Relaxed surfaces of Cs2SSeH2 (P42/m)

Miller indices refer to the conventional cell with roughly a = 8.7 Å, c = 8.4 Å. A slab's termination, or an adsorbate's site, needn't be the most stable one. Unless it was free, the lattice is the bulk crystal's, which may come from another functional.

A (102) slab (24 Cs, 24 H, 12 S and 12 Se atoms), relaxed in r2SCAN+rVV10:
72
Lattice="8.2895 0 0 0 18.9793 0 0 0 28.4853" pbc="T T F"
H 6.671 16.037 8.226
H 2.511 6.266 8.306
Cs 8.094 3.907 8.515
Cs 4.25 13.5 8.476
H 0.689 15.84 9.04
H 4.791 6.363 9.062
Se 6.219 6.72 9.073
Se 2.124 16.156 9.112
S 1.969 6.516 9.509
S 6.156 16.208 9.454
Cs 0.003 9.334 10.187
Cs 4.097 9.232 10.348
Cs 4.126 18.855 10.301
H 2.274 4.008 10.421
Cs 0.032 18.761 10.462
H 4.977 2.803 10.996
H 7.6 12.242 10.996
Se 2.079 2.724 11.131
S 2.09 12.192 11.089
S 6.292 2.622 11.248
Se 6.144 12.095 11.195
H 2.137 11.092 11.876
Cs 0.032 15.065 12.075
Cs 4.123 15.089 12.148
Cs 4.238 5.648 12.214
Cs 8.236 5.629 12.232
H 6.254 9.734 12.617
H 0.57 8.599 13.226
Se 2.053 8.589 13.231
S 6.217 8.56 13.295
S 2.045 18.047 13.315
H 3.399 18.01 13.303
Se 6.174 18.032 13.28
H 6.229 16.719 13.971
Cs 0.017 1.934 14.185
Cs 4.132 2.013 14.178
Cs 4.157 11.478 14.307
Cs 8.273 11.557 14.3
H 2.06 15.751 14.515
S 2.072 4.932 15.19
Se 2.116 14.438 15.205
S 6.244 14.424 15.17
H 4.89 14.461 15.183
Se 6.236 4.902 15.254
H 7.72 4.892 15.259
H 2.036 3.757 15.868
Cs 4.052 7.844 16.272
Cs 0.054 7.862 16.253
Cs 4.166 17.382 16.337
Cs 8.258 17.406 16.41
H 6.152 2.4 16.609
S 1.997 10.869 17.238
Se 2.146 1.396 17.29
S 6.2 1.3 17.396
Se 6.21 10.767 17.354
H 0.69 1.249 17.49
H 3.313 10.688 17.49
Cs 8.258 13.71 18.024
Cs 4.192 4.259 18.137
H 6.016 9.484 18.064
Cs 4.163 13.616 18.184
Cs 8.286 4.157 18.299
S 6.321 6.975 18.977
S 2.134 16.263 19.031
Se 2.071 6.771 19.412
H 3.498 7.128 19.423
Se 6.166 16.314 19.373
H 7.601 16.63 19.445
Cs 0.196 9.584 19.97
Cs 4.04 18.97 20.01
H 5.779 7.225 20.179
H 1.618 16.434 20.259
